Relaxed crystal structures

Ba2CaPbF8 (I4/mmm), relaxed in r2SCAN:
{"group": "I4/mmm", "cell": {"a": 5.925, "c": 11.941}, "sites": [["Ba", "4d", 0, 0.5, 0.25], ["Ca", "2a", 0, 0, 0], ["Pb", "2b", 0, 0, 0.5], ["F", "16m", 0.2395, 0.2395, 0.1154]]}

Tl2BaF4 (I4/mmm), relaxed in r2SCAN:
{"group": "I4/mmm", "cell": {"a": 4.357, "c": 15.974}, "sites": [["Ba", "2a", 0, 0, 0], ["Tl", "4e", 0, 0, 0.3194], ["F", "8g", 0, 0.5, 0.0968]]}

Cs2BaF4 (Cmmm), relaxed in r2SCAN:
{"group": "Cmmm", "cell": {"a": 8.566, "b": 12.043, "c": 4.175}, "sites": [["Ba", "2a", 0, 0, 0], ["Cs", "4f", 0.25, 0.25, 0.5], ["F", "4i", 0, 0.2125, 0], ["F", "4h", 0.1809, 0, 0.5]]}

Cs3BaF5 (R3m), relaxed in r2SCAN:
{"group": "R3m", "cell": {"a": 4.38, "c": 41.25}, "sites": [["Ba", "3a", 0, 0, 0], ["Cs", "3a", 0, 0, 0.7592], ["Cs", "3a", 0, 0, 0.1738], ["Cs", "3a", 0, 0, 0.5883], ["F", "3a", 0, 0, 0.6755], ["F", "3a", 0, 0, 0.0591], ["F", "3a", 0, 0, 0.472], ["F", "3a", 0, 0, 0.8867], ["F", "3a", 0, 0, 0.3]]}

Cs3BaF5 (P-6m2), relaxed in r2SCAN:
{"group": "P-6m2", "cell": {"a": 4.281, "c": 13.65}, "sites": [["Ba", "1a", 0, 0, 0], ["F", "1c", "1/3", "2/3", 0], ["F", "2i", "2/3", "1/3", 0.1219], ["Cs", "2h", "1/3", "2/3", 0.2463], ["F", "2g", 0, 0, 0.372], ["Cs", "1f", "2/3", "1/3", 0.5]]}

Ra2BaF6 (P-3m1), relaxed in r2SCAN:
{"group": "P-3m1", "cell": {"a": 4.474, "c": 10.957}, "sites": [["Ba", "1a", 0, 0, 0], ["Ra", "2d", "1/3", "2/3", 0.3299], ["F", "2c", 0, 0, 0.2436], ["F", "2d", "1/3", "2/3", 0.0776], ["F", "2d", "1/3", "2/3", 0.5837]]}

Cs3BaF5 (Amm2), relaxed in r2SCAN:
{"group": "Amm2", "cell": {"a": 4.066, "b": 8.514, "c": 13.32}, "sites": [["Cs", "2a", 0, 0, 0], ["Cs", "4e", 0.5, 0.2349, 0.2737], ["Ba", "2a", 0, 0, 0.5298], ["F", "2a", 0, 0, 0.3419], ["F", "2a", 0, 0, 0.7277], ["F", "2b", 0.5, 0, 0.1345], ["F", "4e", 0.5, 0.1913, 0.5082]]}

CsSrF3 (R-3), relaxed in r2SCAN:
{"group": "R-3", "cell": {"a": 6.638, "c": 18.716}, "sites": [["Sr", "6c", 0, 0, 0.1554], ["Cs", "6c", 0, 0, 0.3664], ["F", "18f", 0.311, 0.0601, 0.237]]}
